Relaxed surfaces of Mg6Ir (Cmcm)

Miller indices refer to the conventional cell with roughly a = 8.4 Å, b = 7.4 Å, c = 9.3 Å. A slab's termination, or an adsorbate's site, needn't be the most stable one. Unless it was free, the lattice is the bulk crystal's, which may come from another functional.

A (110) slab (4 Ir and 24 Mg atoms), relaxed in r2SCAN:
28
Lattice="5.5874 0 0 0 9.1333 0 0 0 25.7089" pbc="T T F"
Mg 0.452 6.85 7.57
Mg 3.07 5.343 8.18
Mg 3.07 8.357 8.18
Mg 0.245 0.244 9.012
Mg 0.245 4.322 9.012
Mg 2.428 2.283 9.596
Ir 4.602 6.85 9.768
Ir 5.004 2.283 10.438
Mg 1.712 6.85 10.613
Mg 3.781 4.614 11.016
Mg 3.781 9.086 11.016
Mg 0.919 0.77 11.938
Mg 0.919 3.797 11.938
Mg 5.061 6.85 12.698
Mg 3.941 2.283 13.011
Mg 2.495 5.336 13.771
Mg 2.495 8.363 13.771
Mg 5.221 0.047 14.693
Mg 5.221 4.519 14.693
Mg 1.703 2.283 15.096
Ir 3.998 6.85 15.271
Ir 4.4 2.283 15.941
Mg 0.986 6.85 16.113
Mg 3.17 4.811 16.697
Mg 3.17 8.889 16.697
Mg 0.344 0.776 17.529
Mg 0.344 3.791 17.529
Mg 2.963 2.283 18.139

A (110) slab (4 Ir and 24 Mg atoms), relaxed in r2SCAN:
28
Lattice="5.5874 0 0 0 9.1333 0 0 0 25.0923" pbc="T T F"
Mg 3.872 2.283 7.44
Mg 2.594 5.307 7.914
Mg 2.594 8.393 7.914
Mg 5.309 4.683 8.793
Mg 5.309 9.016 8.793
Mg 1.533 2.283 9.314
Ir 3.948 6.85 9.647
Ir 4.378 2.283 9.958
Mg 1.149 6.85 10.35
Mg 3.074 0.023 10.725
Mg 3.074 4.543 10.725
Mg 0.174 0.762 11.639
Mg 0.174 3.805 11.639
Mg 4.36 6.85 12.39
Mg 3.193 2.283 12.702
Mg 1.792 5.328 13.453
Mg 1.792 8.372 13.453
Mg 4.479 4.59 14.367
Mg 4.479 9.11 14.367
Mg 0.817 2.283 14.742
Ir 3.176 6.85 15.135
Ir 3.605 2.283 15.446
Mg 0.433 6.85 15.779
Mg 2.245 0.117 16.3
Mg 2.245 4.45 16.3
Mg 4.959 0.741 17.178
Mg 4.959 3.826 17.178
Mg 3.681 6.85 17.652

A (100) slab (6 Ir and 36 Mg atoms), relaxed in r2SCAN:
42
Lattice="7.3719 0 0 0 9.1333 0 0 0 25.8295" pbc="T T F"
Mg 0 0 7.201
Mg 0 4.567 7.201
Mg 5.221 2.283 7.468
Mg 2.151 6.85 7.468
Mg 2.458 0.823 8.584
Mg 2.458 3.744 8.584
Mg 4.914 5.39 8.584
Mg 4.914 8.31 8.584
Ir 0.174 2.283 8.689
Ir 7.198 6.85 8.689
Mg 0 0 10.119
Mg 0 4.567 10.119
Mg 5.3 2.283 10.397
Mg 2.072 6.85 10.397
Mg 1.565 2.283 11.321
Mg 5.807 6.85 11.321
Mg 3.686 0 11.439
Mg 3.686 4.567 11.439
Mg 6.141 0.744 12.915
Ir 3.929 2.283 12.915
Mg 6.141 3.823 12.915
Mg 1.231 5.311 12.915
Ir 3.443 6.85 12.915
Mg 1.231 8.389 12.915
Mg 3.686 0 14.39
Mg 3.686 4.567 14.39
Mg 1.565 2.283 14.508
Mg 5.807 6.85 14.508
Mg 5.3 2.283 15.433
Mg 2.072 6.85 15.433
Mg 0 0 15.711
Mg 0 4.567 15.711
Ir 0.174 2.283 17.14
Ir 7.198 6.85 17.14
Mg 2.458 0.823 17.245
Mg 2.458 3.744 17.245
Mg 4.914 5.39 17.245
Mg 4.914 8.31 17.245
Mg 5.221 2.283 18.361
Mg 2.151 6.85 18.361
Mg 0 0 18.629
Mg 0 4.567 18.629

A (111) slab (6 Ir and 36 Mg atoms), relaxed in r2SCAN:
42
Lattice="5.5874 0 0 0.7243 10.6823 0 0 0 27.1261" pbc="T T F"
Mg 4.629 7.303 7.106
Mg 3.073 9.903 7.297
Mg 3.133 2.53 7.605
Mg 0.295 1.325 7.849
Mg 0.473 4.288 7.752
Ir 5.724 9.506 8.01
Mg 1.674 7.414 8.319
Mg 3.335 5.146 9.059
Mg 3.828 0.474 9.705
Ir 4.719 2.993 9.751
Mg 1.669 9.992 10.04
Mg 4.693 8.153 10.132
Mg 1.828 2.609 10.449
Mg 0.437 5.354 10.432
Mg 3.761 4.432 11.915
Mg 2.309 7.158 11.909
Mg 5.114 1.65 12.278
Mg 3.242 10.488 12.413
Ir 5.033 6.774 12.507
Mg 5.949 9.334 12.774
Mg 0.882 4.63 13.23
Mg 2.533 2.367 13.896
Mg 3.778 8.346 14.352
Ir 3.969 0.224 14.619
Mg 0.897 7.192 14.713
Mg 3.888 5.348 14.848
Mg 5.241 2.566 15.211
Mg 1.83 10.521 15.217
Mg 2.978 1.643 16.694
Mg 1.587 4.388 16.677
Mg 5.033 9.527 16.994
Mg 2.47 7.688 17.087
Ir 4.283 4.004 17.375
Mg 5.174 6.523 17.422
Mg 5.667 1.852 18.067
Mg 2.465 10.266 18.807
Ir 4.002 8.174 19.117
Mg 3.12 5.673 19.277
Mg 2.941 2.709 19.375
Mg 5.869 4.468 19.521
Mg 1.065 7.777 19.829
Mg 5.098 10.377 20.02

A (221) slab (8 Ir and 48 Mg atoms), relaxed in r2SCAN:
56
Lattice="5.5874 0 0 0.7243 19.0883 0 0 0 26.5441" pbc="T T F"
Mg 0.401 5.578 7.557
Mg 3.005 3.927 7.752
Mg 2.252 0.67 8.297
Mg 0.163 2.795 8.329
Mg 3.029 6.844 8.537
Mg 4.556 17.193 8.7
Ir 4.881 0.447 9.115
Mg 5.81 7.651 9.604
Ir 4.555 4.973 9.673
Mg 1.591 17.592 9.901
Mg 6.096 14.503 10.113
Mg 3.705 2.496 10.317
Mg 3.193 12.747 10.312
Mg 1.667 4.777 10.495
Mg 2.468 9.413 10.732
Mg 5.94 11.592 10.827
Mg 0.849 1.39 10.952
Mg 3.35 15.612 11.113
Mg 3.779 6.806 11.472
Mg 4.61 18.736 11.502
Ir 5.056 9.204 11.559
Ir 4.731 13.702 12.327
Mg 5.011 4.204 12.5
Mg 6.043 16.148 12.523
Mg 0.916 7.291 12.571
Mg 3.868 11.219 12.798
Mg 1.842 13.448 13.018
Mg 2.403 2.482 13.117
Mg 1.011 10.174 13.427
Mg 2.296 18.296 13.526
Mg 5.134 1.437 13.746
Mg 2.498 5.365 13.973
Mg 3.991 8.452 14.044
Mg 3.684 15.597 14.021
Ir 4.995 18.042 14.217
Ir 3.946 3.452 14.985
Mg 5.117 13.008 15.042
Mg 5.223 5.85 15.072
Mg 0.789 16.132 15.431
Mg 2.566 11.266 15.592
Mg 3.062 1.065 15.717
Mg 0.947 3.243 15.812
Mg 1.748 7.879 16.049
Mg 5.297 10.16 16.227
Mg 0.946 18.997 16.232
Mg 3.63 17.241 16.431
Mg 2.548 14.153 16.643
Mg 3.192 5.006 16.94
Ir 4.447 7.683 16.871
Ir 4.121 12.209 17.429
Mg 5.17 14.551 17.844
Mg 0.385 5.812 18.007
Mg 3.251 9.862 18.215
Mg 1.163 11.986 18.247
Mg 0.41 8.729 18.792
Mg 3.013 7.078 18.987
